Relaxed surfaces of BGa15V48C16 (Fmm2)

Miller indices refer to the conventional cell with roughly a = 11.9 Å, b = 15.8 Å, c = 20.2 Å. A slab's termination, or an adsorbate's site, needn't be the most stable one. Unless it was free, the lattice is the bulk crystal's, which may come from another functional.

A (001) slab (2 B, 32 C, 30 Ga and 96 V atoms), relaxed in r2SCAN with the first 80 atoms held:
160
Lattice="9.8968 0 0 -2.6939 9.5231 0 0 0 33.5514" pbc="T T F"
V 2.24 0.155 12.333
V -0.461 2.198 12.333
V 3.901 2.731 12.258
V 1.566 4.497 12.258
V 5.637 5.026 12.258
V 3.302 6.792 12.258
V 7.664 7.325 12.333
V 4.963 9.369 12.333
V 4.948 0 13.179
V 6.727 2.397 13.237
V -1.347 4.762 13.179
V 0.476 7.126 13.237
C 3.382 1.197 13.591
C 8.303 1.206 13.649
C 0.231 3.58 13.591
C 5.144 3.595 13.587
C 2.059 5.929 13.587
C 6.972 5.943 13.591
C -1.1 8.318 13.649
C 3.821 8.326 13.591
V 0 0 14.011
V 1.799 2.379 13.992
V 5.404 7.144 13.992
V 3.601 4.762 14.089
V 7.156 0.185 14.93
V 4.553 2.165 14.878
V 8.973 2.587 14.93
V 6.359 4.553 14.878
V 0.844 4.97 14.878
V -1.77 6.937 14.93
V 2.65 7.358 14.878
V 0.047 9.338 14.93
Ga 0.898 1.187 16.087
Ga 2.68 3.543 16.096
Ga 4.523 5.98 16.096
Ga 6.305 8.336 16.087
Ga 4.948 0 16.206
Ga 6.754 2.377 16.191
Ga -1.347 4.762 16.206
Ga 0.449 7.146 16.191
V 4.902 3.778 17.345
V 2.301 5.745 17.345
V 8.603 0.979 17.414
V 3.088 1.379 17.389
V 0.487 3.347 17.389
V 6.716 6.177 17.389
V 4.115 8.144 17.389
V -1.4 8.544 17.414
V 5.872 1.184 18.288
V 7.662 3.55 18.288
V -0.459 5.973 18.288
V 1.331 8.339 18.288
C 4.281 2.377 18.648
C 1.122 4.767 18.648
C 6.081 4.756 18.648
C 2.922 7.146 18.648
C 2.446 0.021 18.709
C -0.645 2.359 18.709
C 7.848 7.164 18.709
C 4.757 9.502 18.709
V 2.709 3.582 19.026
V 4.494 5.941 19.026
V 0.866 1.145 19.344
V 6.337 8.378 19.344
V 5.44 3.371 19.935
V 1.763 6.152 19.935
V 3.672 1 19.973
V -0.037 3.806 19.973
V 7.24 5.717 19.973
V 3.531 8.523 19.973
V 8.2 1.284 20.062
V -0.997 8.239 20.062
B 0 0 21.098
Ga 1.888 2.496 21.148
Ga 3.601 4.762 21.14
Ga 5.315 7.027 21.148
Ga 5.908 1.189 21.208
Ga 7.667 3.515 21.208
Ga -0.464 6.009 21.208
Ga 1.295 8.334 21.208
V 8.897 0.756 7.383
V 2.819 1.731 7.429
V 0.898 3.183 7.429
V 6.305 6.34 7.429
V 4.384 7.792 7.429
V -1.694 8.767 7.383
V 4.564 4.034 7.48
V 2.639 5.489 7.48
V 5.834 1.225 8.304
V 7.612 3.576 8.304
V -0.409 5.947 8.304
V 1.369 8.298 8.304
C 2.493 0.029 8.464
C -0.651 2.407 8.464
C 7.854 7.117 8.464
C 4.71 9.495 8.464
C 4.248 2.431 8.613
C 1.183 4.749 8.613
C 6.02 4.774 8.613
C 2.955 7.093 8.613
V 0.893 1.181 9.054
V 6.31 8.342 9.054
V 2.735 3.616 9.377
V 4.468 5.907 9.377
V 8.033 1.41 9.767
V -0.83 8.113 9.767
V 3.628 0.958 9.861
V -0.065 3.752 9.861
V 7.268 5.771 9.861
V 3.575 8.565 9.861
V 5.3 3.477 10.015
V 1.903 6.046 10.015
Ga 0 0 11.12
Ga 5.837 1.234 11.122
Ga 1.71 2.261 11.14
Ga 7.604 3.57 11.122
B 3.601 4.762 11.113
Ga -0.401 5.953 11.122
Ga 5.493 7.262 11.14
Ga 1.366 8.289 11.122
V 2.004 0.256 22.337
V -0.299 1.998 22.337
V 7.502 7.525 22.337
V 5.199 9.267 22.337
V 4.089 2.564 22.403
V 1.354 4.632 22.403
V 5.849 4.891 22.403
V 3.114 6.959 22.403
V 4.948 0 23.238
V -1.347 4.762 23.238
V 6.769 2.366 23.332
V 0.434 7.157 23.332
C 8.392 1.138 23.704
C 3.37 1.177 23.656
C 0.215 3.563 23.656
C 6.988 5.96 23.656
C 3.833 8.346 23.656
C -1.189 8.385 23.704
C 5.191 3.559 23.761
C 2.012 5.964 23.761
V 1.814 2.398 23.913
V 5.389 7.125 23.913
V 3.601 4.762 24.087
V 0 0 24.491
V 7.124 0.2 24.913
V 8.95 2.614 24.913
V -1.747 6.909 24.913
V 0.079 9.323 24.913
V 4.497 2.17 25.004
V 6.339 4.605 25.004
V 0.864 4.918 25.004
V 2.706 7.353 25.004
Ga 1.134 1.499 26.225
Ga 6.74 2.388 26.223
Ga 2.698 3.567 26.204
Ga 4.505 5.956 26.204
Ga 0.463 7.135 26.223
Ga 6.069 8.024 26.225
Ga 4.948 0 26.266
Ga -1.347 4.762 26.266

A (001) slab (2 B, 32 C, 30 Ga and 96 V atoms), relaxed in r2SCAN with the first 80 atoms held:
160
Lattice="9.8968 0 0 -2.6939 9.5231 0 0 0 33.5335" pbc="T T F"
B 0 0 12.291
Ga 1.888 2.496 12.341
Ga 3.601 4.762 12.333
Ga 5.315 7.027 12.341
Ga 5.908 1.189 12.4
Ga 7.667 3.515 12.4
Ga -0.464 6.009 12.4
Ga 1.295 8.334 12.4
V 2.036 0.264 13.516
V -0.3 2.031 13.516
V 7.503 7.492 13.516
V 5.167 9.259 13.516
V 4.063 2.564 13.591
V 1.361 4.607 13.591
V 5.842 4.916 13.591
V 3.14 6.959 13.591
V 4.948 0 14.437
V -1.347 4.762 14.437
V 6.771 2.364 14.495
V 0.432 7.159 14.495
C 3.37 1.181 14.849
C 8.354 1.167 14.845
C 0.219 3.564 14.849
C 6.984 5.959 14.849
C 3.833 8.342 14.849
C -1.151 8.356 14.845
C 5.195 3.556 14.907
C 2.008 5.967 14.907
V 0 0 15.347
V 1.802 2.383 15.25
V 3.601 4.762 15.269
V 5.401 7.141 15.25
V 7.139 0.208 16.136
V 8.946 2.597 16.136
V -1.743 6.926 16.136
V 0.064 9.315 16.136
V 4.526 2.175 16.188
V 6.342 4.576 16.188
V 0.861 4.947 16.188
V 2.677 7.348 16.188
Ga 2.703 3.574 17.345
Ga 4.499 5.949 17.345
Ga 0.922 1.219 17.354
Ga 6.744 2.385 17.449
Ga 0.459 7.138 17.449
Ga 6.281 8.304 17.354
Ga 4.948 0 17.464
Ga -1.347 4.762 17.464
V 8.596 0.984 18.603
V 3.115 1.415 18.647
V 0.514 3.382 18.647
V 6.689 6.141 18.647
V 4.088 8.108 18.647
V -1.393 8.539 18.603
V 4.896 3.783 18.672
V 2.307 5.74 18.672
V 5.836 1.211 19.546
V 7.626 3.578 19.546
V -0.423 5.946 19.546
V 1.367 8.312 19.546
C 7.417 0.005 19.906
C 9.217 2.385 19.906
C -2.014 7.139 19.906
C -0.214 9.518 19.906
C 4.247 2.402 19.967
C 1.156 4.74 19.967
C 6.047 4.783 19.967
C 2.956 7.121 19.967
V 0.892 1.179 20.284
V 6.311 8.344 20.284
V 2.735 3.616 20.602
V 4.468 5.907 20.602
V 3.639 0.956 21.231
V 8.058 1.39 21.193
V -0.071 3.761 21.231
V 7.274 5.762 21.231
V -0.855 8.133 21.193
V 3.564 8.567 21.231
V 5.299 3.478 21.32
V 1.904 6.045 21.32
Ga 0.894 1.182 7.274
Ga 2.703 3.573 7.278
Ga 4.5 5.95 7.278
Ga 6.309 8.341 7.274
Ga 4.948 0 7.407
Ga 6.815 2.331 7.39
Ga -1.347 4.762 7.407
Ga 0.388 7.192 7.39
V 4.945 3.745 8.53
V 2.258 5.778 8.53
V 8.63 0.958 8.625
V 3.08 1.39 8.585
V 0.499 3.342 8.585
V 6.704 6.181 8.585
V 4.123 8.133 8.585
V -1.427 8.565 8.625
V 5.876 1.18 9.553
V 7.667 3.548 9.553
V -0.464 5.975 9.553
V 1.327 8.343 9.553
C 4.287 2.373 9.811
C 1.117 4.771 9.811
C 6.086 4.752 9.811
C 2.916 7.15 9.811
C 2.44 0.023 9.877
C -0.642 2.354 9.877
C 7.845 7.169 9.877
C 4.763 9.5 9.877
V 2.713 3.586 10.202
V 4.49 5.937 10.202
V 0.867 1.146 10.559
V 6.336 8.377 10.559
V 5.433 3.377 11.127
V 1.77 6.147 11.127
V 3.658 1.01 11.161
V -0.024 3.795 11.161
V 7.227 5.728 11.161
V 3.545 8.513 11.161
V 8.203 1.281 11.255
V -1 8.242 11.255
Ga 0 0 22.426
Ga 5.855 1.234 22.403
Ga 1.694 2.239 22.422
Ga 7.609 3.554 22.403
B 3.601 4.762 22.382
Ga -0.406 5.97 22.403
Ga 5.509 7.284 22.422
Ga 1.348 8.289 22.403
V 3.908 2.718 23.543
V 1.552 4.501 23.543
V 5.651 5.023 23.543
V 3.295 6.805 23.543
V 2.199 0.164 23.781
V -0.441 2.161 23.781
V 7.644 7.362 23.781
V 5.004 9.359 23.781
V 4.948 0 24.407
V -1.347 4.762 24.407
V 6.739 2.388 24.46
V 0.464 7.135 24.46
C 5.167 3.578 24.893
C 2.036 5.945 24.893
C 3.404 1.228 24.971
C 0.255 3.609 24.971
C 6.948 5.914 24.971
C 3.799 8.295 24.971
C 8.297 1.21 25.142
C -1.094 8.313 25.142
V 1.801 2.381 25.242
V 3.601 4.762 25.238
V 5.402 7.142 25.242
V 0 0 25.322
V 6.601 0.523 26.083
V 4.649 2.139 26.109
V 8.496 3.029 26.083
V 6.41 4.468 26.109
V 0.793 5.055 26.109
V -1.293 6.494 26.083
V 2.554 7.384 26.109
V 0.602 9 26.083

A (010) slab (2 B, 32 C, 30 Ga and 96 V atoms), relaxed in r2SCAN with the first 56 atoms held:
160
Lattice="11.7025 0 0 -5.6109 10.2697 0 0 0 28.7731" pbc="T T F"
C 3.011 5.155 11.54
C -2.001 6.393 11.543
C -0.478 8.96 11.543
C 6.603 1.29 11.586
C 1.497 2.594 11.581
C 8.125 3.856 11.586
C 4.533 7.712 11.581
C -5.592 10.259 11.604
V -0.077 6.987 11.734
V 1.889 0.63 11.903
V 8.471 1.917 11.91
V 3.358 3.209 11.931
V -1.69 4.441 11.931
V 4.886 5.784 11.931
V 6.445 8.31 11.903
V 1.384 9.623 11.931
Ga 0.165 5.149 13.504
V 2.711 5.333 13.525
V -2.359 6.616 13.53
Ga 1.653 7.656 13.504
Ga -3.405 8.961 13.546
V -0.845 9.168 13.53
Ga 8.822 0.014 13.6
V 11.368 0.199 13.579
Ga 3.742 1.251 13.552
V 6.298 1.481 13.575
Ga 10.309 2.521 13.6
V 1.137 2.796 13.552
Ga 5.251 3.827 13.559
V 7.812 4.033 13.575
Ga 6.787 6.386 13.552
V 4.183 7.931 13.552
V 1.84 0.649 15.174
V 3.399 3.175 15.201
V -1.661 4.489 15.173
V 4.935 5.764 15.201
V -0.185 7.051 15.194
V 6.404 8.344 15.174
V 1.356 9.576 15.173
V 8.58 1.852 15.371
C 1.487 2.577 15.524
C 3.065 5.124 15.5
C -2.054 6.425 15.518
C 4.543 7.729 15.524
C -0.532 8.991 15.518
C 11.668 0.02 15.564
C 6.656 1.258 15.561
C 8.179 3.826 15.561
V 1.181 4.526 15.805
V 2.686 7.063 15.805
V 4.77 0.667 15.868
V 6.303 3.203 15.876
V 7.793 5.764 15.868
V -2.413 8.373 15.868
V -0.443 1.936 16.035
V 4.18 9.73 16.035
C 0 0 7.41
V 1.871 0.672 7.433
C 6.541 1.321 7.426
V 8.422 1.946 7.439
V 3.318 3.247 7.419
C 8.069 3.896 7.426
V -1.72 4.453 7.44
V 4.833 5.801 7.419
V 6.399 8.305 7.433
V 1.359 9.644 7.44
C 1.453 2.622 7.49
C 2.947 5.193 7.531
C 4.487 7.737 7.49
C -2.02 6.407 7.55
V -0.062 6.978 7.633
C -0.499 8.97 7.55
V 4.745 0.633 8.021
V -0.368 1.895 7.97
V 6.204 3.261 7.969
V 7.811 5.802 8.021
V 4.252 9.684 7.97
V -2.305 8.309 8.069
V 1.126 4.588 8.21
V 2.605 7.082 8.21
V 6.869 1.14 9.541
V 8.384 3.695 9.541
Ga 2.874 0.014 9.632
Ga 9.499 1.307 9.646
V 1.803 2.398 9.579
Ga 4.394 2.57 9.633
Ga -0.745 3.708 9.646
V 3.382 4.936 9.582
Ga 5.943 5.181 9.633
V -1.412 6.103 9.597
V 4.852 7.538 9.579
Ga 7.458 7.741 9.632
V 0.059 8.582 9.597
Ga 2.481 9.146 9.646
V -5.33 10.103 9.554
B 0.862 6.43 9.657
V 1.122 4.591 11.12
V 2.601 7.084 11.12
V 4.752 0.626 11.254
V -0.354 1.917 11.326
V 6.253 3.232 11.257
V 7.821 5.799 11.254
V -2.348 8.334 11.251
V 4.24 9.661 11.326
Ga 2.924 0.048 17.521
V 7.223 0.984 17.509
B 9.466 1.327 17.481
V 1.853 2.387 17.502
Ga 4.417 2.601 17.517
V 8.691 3.459 17.509
Ga -0.597 4.003 17.497
V 3.37 4.943 17.512
Ga 5.927 5.146 17.517
V -1.734 6.248 17.516
Ga 0.861 6.43 17.493
V 4.885 7.499 17.502
Ga 7.451 7.681 17.521
V -0.223 8.795 17.516
Ga 2.292 8.875 17.497
V -5.189 10.019 17.492
V -0.455 1.94 18.922
V 4.171 9.739 18.922
V 6.335 3.184 19.122
V 4.728 0.693 19.213
V 7.75 5.788 19.213
V -2.435 8.386 19.198
V 1.115 4.558 19.256
V 2.626 7.106 19.256
C 11.683 0.012 19.392
C 6.695 1.251 19.424
C 1.489 2.575 19.43
C 8.204 3.795 19.424
C 4.546 7.728 19.43
C 3.048 5.133 19.464
C -2.033 6.426 19.47
C -0.522 8.973 19.47
V 8.658 1.806 19.592
V 3.433 3.174 19.835
V 4.952 5.735 19.835
V -0.126 7.016 19.778
V 1.872 0.626 19.889
V -1.614 4.453 19.91
V 6.44 8.327 19.889
V 1.41 9.551 19.91
V 0.989 2.983 21.228
V 3.948 7.971 21.228
V 11.35 0.209 21.251
V 6.108 1.335 21.276
V 7.849 4.27 21.276
V 2.55 5.429 21.32
V -2.652 6.59 21.292
V -0.963 9.437 21.292
Ga 8.805 0.122 21.612
Ga 10.206 2.484 21.612
Ga 5.31 3.792 21.608
Ga 3.558 1.42 21.733
Ga 6.551 6.467 21.733
Ga -3.484 9.008 21.693
Ga 0.038 5.32 21.76
Ga 1.441 7.686 21.76

A (011) slab (2 B, 32 C, 30 Ga and 96 V atoms), relaxed in r2SCAN with the first 64 atoms held:
160
Lattice="11.9404 0 0 0 12.791 0 0 0 26.5368" pbc="T T F"
V 0 11.852 11.17
V 3.007 11.887 11.198
V 5.97 11.901 11.219
V 8.933 11.887 11.198
C 1.492 0.302 11.699
C 10.449 0.302 11.699
Ga 1.458 3.559 11.694
Ga 10.483 3.559 11.694
C 0 6.695 11.657
C 2.975 6.673 11.691
C 5.97 6.704 11.745
C 8.965 6.673 11.691
Ga 1.528 9.863 11.683
Ga 4.482 9.856 11.677
Ga 7.459 9.856 11.677
Ga 10.412 9.863 11.683
C 4.478 0.324 11.771
C 7.463 0.324 11.771
Ga 4.513 3.5 11.769
Ga 7.428 3.5 11.769
V 0 1.515 12.238
V 2.957 1.558 12.245
V 8.983 1.558 12.245
V 5.97 1.506 12.455
V 1.497 7.47 12.761
V 4.465 7.528 12.771
V 7.476 7.528 12.771
V 10.443 7.47 12.761
V 2.985 5.132 12.988
V 8.955 5.132 12.988
V 0 5.195 13.003
V 5.97 5.161 13.046
V 1.479 12.169 13.491
V 10.462 12.169 13.491
V 0 9.84 13.737
V 4.534 12.419 13.687
V 7.406 12.419 13.687
V 3.007 9.875 13.764
V 5.97 9.899 13.773
V 8.933 9.875 13.764
V 1.475 3.077 14.239
V 10.466 3.077 14.239
V 4.531 2.875 14.373
V 7.409 2.875 14.373
Ga 0 1.041 14.795
Ga 2.841 1.047 14.8
B 5.97 1.008 14.769
Ga 9.1 1.047 14.8
C 2.995 4.24 14.794
C 5.97 4.211 14.823
C 8.945 4.24 14.794
C 0 4.3 14.811
Ga 5.97 7.507 14.842
C 1.492 10.649 14.816
C 10.449 10.649 14.816
C 4.478 10.724 14.82
C 7.463 10.724 14.82
Ga 0 7.499 14.852
Ga 2.985 7.514 14.856
Ga 8.955 7.514 14.856
V 4.473 5.469 15.313
V 7.467 5.469 15.313
V 1.505 5.493 15.367
V 10.435 5.493 15.367
V 4.505 4.005 7.268
V 7.435 4.005 7.268
V 5.97 2.155 7.398
V 3.01 2.058 7.532
V 8.931 2.058 7.532
V 0 2.126 7.567
V 1.307 4.545 7.75
V 10.634 4.545 7.75
Ga 5.97 5.847 8.42
V 4.514 7.963 8.397
V 7.426 7.963 8.397
Ga 3.202 5.89 8.474
Ga 8.738 5.89 8.474
V 1.45 7.763 8.453
V 10.49 7.763 8.453
C 0 9.147 8.487
C 2.966 9.187 8.511
C 8.974 9.187 8.511
C 5.97 9.297 8.524
Ga 0 12.457 8.518
Ga 5.97 12.451 8.519
C 1.502 2.766 8.595
C 10.438 2.766 8.595
Ga 2.933 12.445 8.553
Ga 9.008 12.445 8.553
C 4.474 2.67 8.658
C 7.466 2.67 8.658
B 0 6.001 8.824
V 1.48 10.333 9.085
V 10.46 10.333 9.085
V 4.452 10.423 9.149
V 7.488 10.423 9.149
V 0 3.781 9.627
V 5.97 3.534 9.68
V 2.986 3.581 9.698
V 8.954 3.581 9.698
V 1.478 1.281 9.948
V 10.463 1.281 9.948
V 4.485 1.193 9.954
V 7.455 1.193 9.954
V 0 8.234 10.406
V 2.99 8.215 10.397
V 5.97 8.249 10.407
V 8.95 8.215 10.397
V 1.488 5.904 10.527
V 10.452 5.904 10.527
V 4.513 5.85 10.664
V 7.427 5.85 10.664
V 5.97 11.674 15.837
V 0 11.474 15.907
V 2.95 11.508 15.929
V 8.991 11.508 15.929
V 1.497 9.105 16.116
V 10.443 9.105 16.116
V 4.496 9.17 16.126
V 7.444 9.17 16.126
V 4.535 1.071 16.613
V 7.406 1.071 16.613
V 0 3.413 16.612
V 2.988 3.352 16.576
V 8.953 3.352 16.576
V 5.97 3.469 16.66
V 1.465 0.982 16.857
V 10.476 0.982 16.857
V 0 6.925 17.404
V 5.97 6.93 17.389
V 2.984 6.956 17.396
V 8.956 6.956 17.396
C 2.995 1.849 17.812
C 8.945 1.849 17.812
C 5.97 1.872 17.779
C 0 1.914 17.883
Ga 1.53 4.904 18.036
Ga 4.415 4.911 18.043
Ga 7.526 4.911 18.043
Ga 10.411 4.904 18.036
C 1.496 8.109 18.006
C 4.482 8.114 17.996
C 7.458 8.114 17.996
C 10.444 8.109 18.006
Ga 4.51 11.504 18.034
Ga 7.431 11.504 18.034
V 0 9.408 18.105
V 5.97 9.426 18.111
V 2.988 9.454 18.084
V 8.953 9.454 18.084
Ga 1.435 11.489 18.123
Ga 10.506 11.489 18.123
V 4.478 2.37 19.008
V 7.463 2.37 19.008
V 2.983 0.453 19.116
V 5.97 0.506 19.127
V 8.957 0.453 19.116
V 1.514 2.431 19.068
V 10.426 2.431 19.068
V 0 0.573 19.273

A (113) slab (2 B, 32 C, 30 Ga and 96 V atoms), relaxed in r2SCAN with the first 64 atoms held:
160
Lattice="9.8968 0 0 -0.9076 17.4745 0 0 0 26.254" pbc="T T F"
C 2.48 8.694 10.962
C 7.417 8.685 10.968
Ga 2.306 13.084 11
V 4.26 14.915 11.074
V 1.838 10.567 11.217
V 5.401 0.171 11.272
V 5.836 7.492 11.369
V 8.331 14.482 11.379
V 6.258 10.234 11.498
C 2.925 16.432 11.636
C 7.838 16.418 11.641
Ga 8.55 3.391 11.712
Ga 8.183 11.981 11.704
V 8.154 0.856 11.873
V 0.514 5.2 11.884
V 0.892 7.943 11.954
V 1.347 15.229 11.979
V 4.896 4.886 12.135
V 2.677 0.541 12.159
Ga 4.499 2.352 12.298
C 9.217 6.74 12.338
Ga 4.065 11.183 12.339
C 4.247 6.761 12.399
V 5.996 13.038 12.396
V 3.639 8.671 12.599
V 7.626 5.558 12.732
V 6.295 15.753 12.724
V 8.058 8.294 12.818
V 0.461 12.646 12.765
Ga 0 10.125 13.002
C -0.231 14.501 12.997
C 4.752 14.51 12.985
Ga 0.459 1.439 13.069
V -0.844 16.378 13.249
V 2.307 3.286 13.263
V 3.169 13.33 13.389
V 6.689 2.945 13.473
V 3.538 16.037 13.489
V 2.735 6.134 13.617
Ga 6.281 0.431 13.662
C 1.156 4.85 13.746
C 6.047 4.815 13.77
Ga 5.832 9.144 13.776
V 7.656 10.976 13.942
V 8.097 13.75 14.017
V 9.474 3.622 14.095
V 5.299 6.661 14.124
V 2.24 10.723 14.12
V -0.071 6.378 14.215
Ga 1.714 8.277 14.314
C 1.594 12.593 14.412
C 6.515 12.553 14.369
Ga 1.347 16.973 14.454
V 4.088 1.336 14.607
V 4.948 11.336 14.722
V 0.924 14.46 14.664
V 8.504 0.958 14.819
V 4.468 4.262 14.936
V 5.344 14.085 14.864
C 2.956 2.904 15.117
C 7.883 2.854 15.077
Ga 7.59 7.244 15.115
Ga 7.217 15.913 15.066
V -0.461 9.053 15.297
Ga 3.577 0.321 7.433
Ga 3.206 9.233 7.544
V 3.688 2.844 7.608
C 3.286 4.732 7.645
V 5 11.086 7.892
V 2.947 6.564 8.075
Ga 9.024 8.128 8.14
C 3.897 12.637 8.139
Ga 8.472 16.893 8.248
V 9.031 10.653 8.265
C 8.681 12.555 8.382
V 1.41 1.304 8.47
V 5.444 13.855 8.469
Ga 4.366 16.061 8.519
V 5.621 1.015 8.829
C 0.233 2.838 8.787
C 5.211 2.933 8.844
V 1.774 4.066 8.806
V 2.477 11.398 8.81
V 8.008 14.348 8.813
Ga 5.181 7.289 8.897
V 2.761 14.099 8.86
V 6.952 9.256 9.145
V 4.523 4.751 9.238
Ga 0.735 6.311 9.254
V 1.356 8.787 9.31
V 8.719 1.604 9.44
C 0.727 10.685 9.483
V 7.119 12.105 9.499
Ga 0.459 15.137 9.462
V 9.067 4.326 9.557
C 5.68 10.672 9.66
V 0.114 12.583 9.8
V 2.3 16.857 9.803
V 3.562 2.163 9.953
V 4.102 9.448 10.014
V 6.567 16.368 10.031
C 6.992 0.925 10.224
Ga 6.804 5.413 10.206
V 4.633 12.354 10.182
C 2.025 0.898 10.311
V 6.365 2.896 10.443
B 6.315 14.06 10.403
V 8.614 7.158 10.499
V 9.052 9.925 10.599
V 3.101 6.799 10.653
V -0.49 17.208 10.699
V 0.909 2.498 10.824
Ga 2.733 4.325 11.053
V 7.215 4.729 15.4
V 0.002 11.801 15.375
V 1.379 1.666 15.479
V 3.905 8.636 15.484
V 1.897 4.583 15.644
B 3.571 6.276 15.673
Ga 3.124 14.944 15.671
C 3.39 10.646 15.755
C 8.292 10.636 15.825
V 4.916 16.77 15.954
V 6.319 2.061 16.061
V 6.746 9.341 16.096
V 2.742 12.508 16.096
V 7.025 12.106 16.251
V -0.514 16.442 16.297
C 4.683 0.949 16.404
Ga 9.406 5.27 16.465
V 1.451 7.088 16.534
C 9.712 0.882 16.565
V 9.169 2.786 16.585
V 5.537 6.659 16.649
Ga 8.892 13.862 16.583
V 1.812 9.832 16.69
V 2.311 17.125 16.788
V 3.54 2.496 16.961
V 7.951 0.148 17.11
C 0.226 8.688 17.113
V 4.8 10.545 17.129
C 5.374 8.611 17.249
V 6.642 14.96 17.234
Ga 5.582 4.124 17.384
V 8.642 7.504 17.351
Ga 4.982 13.052 17.44
V 1.281 14.651 17.394
V 3.315 5.326 17.648
V 9.024 10.25 17.577
V 1.351 0.919 17.826
V 3.632 7.934 17.758
V 4.09 15.39 17.835
C 0.738 16.449 17.809
Ga 1.046 11.96 17.955
C 5.658 16.525 18.012
V 5.474 0.669 18.113
Ga 1.438 3.482 18.072
V 0.64 5.867 18.529
C 2.235 6.819 18.545
V 1.264 8.591 18.752
